Relaxed structures from a DFT study of one H2O molecule in silicon-rich hydrogenated amorphous silicon nitride (SiN:H) with 13% H (modelled as Si52N56H16)

They can include metastable forms, forms that only their symmetry keeps from distorting, and reference structures, such as a clean host or a free molecule. Many lattices were held, and may come from another functional. Learned potentials proposed many of the starting structures, and made any amorphous part.

A cell of the film with one added H2O (18 H, 56 N, 1 O and 52 Si atoms), relaxed in r2SCAN+rVV10:
127
Lattice="11.099 -0.0398 -0.0153 -0.0393 11.3021 -0.1179 -0.0156 -0.1183 11.2209" pbc="T T T"
N 1.468 7.1 -0.053
Si 3.176 7.547 -0.077
Si 8.307 7.888 -0.064
Si 0.867 5.428 0.034
N 7.567 9.416 -0.02
Si 10.637 1.588 0.252
Si 1.662 2.598 0.303
N 9.96 8.064 0.431
N 10.352 5.086 0.537
Si 3.61 4.769 0.561
N 5.038 10.09 0.568
N 1.947 4.318 0.813
Si 0.831 10.462 0.843
N 9.306 2.567 0.859
N 4.096 6.403 0.924
H 4.405 1.174 1.025
Si 7.463 6.053 1.033
Si 3.549 9.43 1.105
N 2.488 10.799 1.059
Si 6.512 9.603 1.307
N 10.924 0.373 1.433
Si 2.995 1.119 1.417
H 5.315 3.313 1.355
N 4.345 3.59 1.476
Si 5.503 6.567 1.977
H 6.228 1.463 2.077
Si 10.45 8.266 2.059
Si 10.029 5.511 2.226
N 0.67 9.4 2.167
H 7.129 10.634 2.168
N 6.399 8.153 2.325
N 8.48 6.277 2.44
N 0.065 6.806 2.524
Si 9.311 2.56 2.715
N 3.285 8.589 2.652
N 2.812 1.732 3.017
Si 3.653 3.199 3.016
N 9.208 8.838 3.124
Si 10.729 0.674 3.204
N 10.1 4.069 3.231
Si 7.878 7.74 3.345
Si 1.925 9.409 3.401
Si 6.189 1.713 3.533
N 5.01 6.079 3.566
H 6.207 10.766 3.616
N 7.822 2.471 3.755
N 5.12 3.036 3.88
Si 3.769 7.385 3.856
N 2.333 6.349 4.034
H 7.977 5.03 4.07
Si 0.772 6.989 4.068
N 5.583 0.121 4.163
N 2.68 10.706 4.235
Si 1.994 0.952 4.308
Si 9.603 10.144 4.275
Si 2.469 4.668 4.372
Si 5.186 4.596 4.624
N 1.08 8.582 4.664
H 8.293 10.629 4.809
Si 7.884 3.828 4.889
Si 10.549 4.408 4.913
N 10.648 6.139 4.931
Si 4.295 10.41 4.883
N 4.337 8.6 4.999
N 1.077 3.912 5.199
N 3.74 4.776 5.511
N 6.442 4.183 5.734
N 2.407 1.581 5.886
Si 7.474 7.945 5.871
N 9.247 3.857 5.978
Si 0.001 9.174 5.978
N 6.214 6.825 6.237
Si 10.334 6.926 6.382
Si 5.087 8.118 6.492
N 6.486 9.218 6.542
H 10.935 1.389 6.638
Si 1.489 2.878 6.555
N 4.442 10.941 6.56
H 4.769 2.236 6.78
N 8.819 7.578 6.875
H 6.982 0.512 7.011
Si 3.744 1.191 7.007
Si 6.355 5.314 6.984
Si 3.338 5.123 7.09
N 0.127 2.162 7.313
Si 6.06 10.692 7.286
H 1.169 10.757 7.343
N 10.562 5.524 7.45
N 0.302 10.222 7.46
N 2.513 3.728 7.63
N 2.27 6.457 7.59
Si 9.266 4.413 7.694
N 4.864 5.294 7.832
H 8.969 1.243 7.864
N 7.65 4.957 8.059
Si 3.346 7.784 8.105
H 6.093 2.757 8.314
H 2.545 9.009 8.308
Si 0.736 6.095 8.458
Si 9.205 7.95 8.531
Si 10.09 1.893 8.59
N 10.894 7.463 9.005
N 9.144 9.636 8.956
N 6.155 10.473 9.032
Si 10.729 10.414 9.106
O 5.915 2.46 9.219
N 9.584 3.429 9.224
H 2.186 11.047 9.162
Si 3.196 0.866 9.295
Si 2.446 3.828 9.314
Si 4.89 5.779 9.474
H 5.274 3.108 9.573
N 1.081 4.861 9.609
Si 7.277 5.643 9.607
N 8.161 7.132 9.565
N 4.006 7.276 9.627
N 10.573 0.775 9.825
Si 7.748 10.306 9.807
N 2.344 2.261 9.936
N 3.869 4.521 10.095
Si 5.134 11.148 10.342
H 8.151 0.358 10.353
N 0.527 9.729 10.471
Si 0.201 8.041 10.592
Si 9.233 3.842 10.951
N 7.747 4.706 11.018
H 6.041 0.862 11.091

A cell of the film with one added H2O (18 H, 56 N, 1 O and 52 Si atoms), relaxed in r2SCAN+rVV10:
127
Lattice="11.099 -0.0398 -0.0153 -0.0393 11.3021 -0.1179 -0.0156 -0.1183 11.2209" pbc="T T T"
N 1.481 7.104 -0.07
Si 3.192 7.548 -0.081
Si 8.319 7.868 -0.066
Si 0.867 5.433 0.031
N 7.567 9.393 -0.028
Si 10.644 1.583 0.257
Si 1.656 2.608 0.313
N 9.977 8.048 0.408
N 10.352 5.081 0.538
Si 3.601 4.774 0.565
N 5.057 10.13 0.573
N 1.937 4.323 0.822
Si 0.843 10.452 0.821
N 9.305 2.559 0.866
N 4.096 6.406 0.933
H 4.398 1.187 1.036
Si 7.462 6.037 1.033
N 2.497 10.804 1.049
Si 3.566 9.44 1.102
H 5.297 3.31 1.35
Si 6.528 9.601 1.309
N 10.932 0.355 1.414
Si 2.987 1.127 1.427
N 4.331 3.592 1.483
Si 5.504 6.566 1.978
Si 10.475 8.237 2.034
H 6.247 1.469 2.082
N 0.691 9.379 2.134
Si 10.035 5.493 2.224
H 7.156 10.63 2.165
N 6.405 8.149 2.318
N 8.48 6.241 2.436
N 0.087 6.776 2.504
Si 9.333 2.535 2.713
N 3.301 8.599 2.652
N 2.804 1.73 3.032
Si 3.647 3.199 3.023
N 9.237 8.779 3.088
Si 10.71 0.615 3.181
N 10.099 4.051 3.234
Si 7.896 7.718 3.33
Si 1.926 9.409 3.39
Si 6.178 1.7 3.539
N 5.012 6.081 3.569
H 6.235 10.758 3.669
N 7.844 2.404 3.819
N 5.127 3.037 3.873
Si 3.773 7.388 3.857
H 7.927 4.979 3.985
N 2.337 6.355 4.041
Si 0.772 6.99 4.057
N 5.583 0.114 4.169
Si 9.545 10.121 4.238
N 2.679 10.702 4.238
Si 1.979 0.942 4.321
Si 2.467 4.672 4.377
Si 5.185 4.601 4.623
N 1.067 8.588 4.643
H 8.124 10.335 4.63
Si 7.87 3.837 4.882
Si 10.549 4.415 4.912
N 10.643 6.144 4.917
Si 4.288 10.402 4.89
N 4.339 8.597 5.007
H 8.731 1.341 5.091
N 1.075 3.914 5.202
N 3.739 4.771 5.513
O 9.39 0.853 5.646
N 6.439 4.185 5.729
N 2.401 1.58 5.902
Si 7.473 7.931 5.862
N 9.231 3.892 5.967
Si -0.027 9.182 5.952
N 6.216 6.811 6.248
Si 10.335 6.931 6.373
H 8.925 0.628 6.472
H 10.682 1.714 6.532
Si 5.087 8.1 6.499
Si 1.482 2.886 6.566
N 6.484 9.205 6.551
N 4.443 10.947 6.565
H 4.794 2.239 6.845
N 8.816 7.571 6.872
H 6.984 0.492 7.011
Si 3.748 1.202 7.017
Si 6.352 5.293 6.996
Si 3.343 5.114 7.095
H 1.008 10.925 7.226
N 0.082 2.246 7.313
Si 6.051 10.674 7.287
N 10.567 5.526 7.439
N 0.273 10.24 7.431
N 2.52 3.72 7.637
N 2.277 6.449 7.594
Si 9.272 4.417 7.697
N 4.864 5.285 7.837
H 8.938 1.297 7.997
N 7.65 4.936 8.068
Si 3.351 7.775 8.11
H 2.548 9.001 8.308
Si 0.739 6.091 8.451
Si 9.206 7.942 8.525
Si 10.127 1.929 8.63
N 10.899 7.466 8.985
N 9.143 9.634 8.952
N 6.16 10.503 9.038
Si 10.735 10.415 9.089
H 2.194 11.033 9.143
Si 3.175 0.872 9.299
N 9.589 3.448 9.255
Si 2.446 3.831 9.321
Si 4.889 5.756 9.479
N 1.071 4.858 9.607
Si 7.274 5.632 9.61
N 8.17 7.116 9.563
N 4.027 7.275 9.628
N 10.6 0.777 9.825
Si 7.755 10.294 9.814
N 2.319 2.26 9.939
N 3.841 4.539 10.106
Si 5.122 11.165 10.344
H 8.162 0.339 10.383
N 0.538 9.727 10.447
Si 0.214 8.039 10.569
H 5.996 0.969 11.006
Si 9.235 3.846 10.963
N 7.735 4.686 11.021
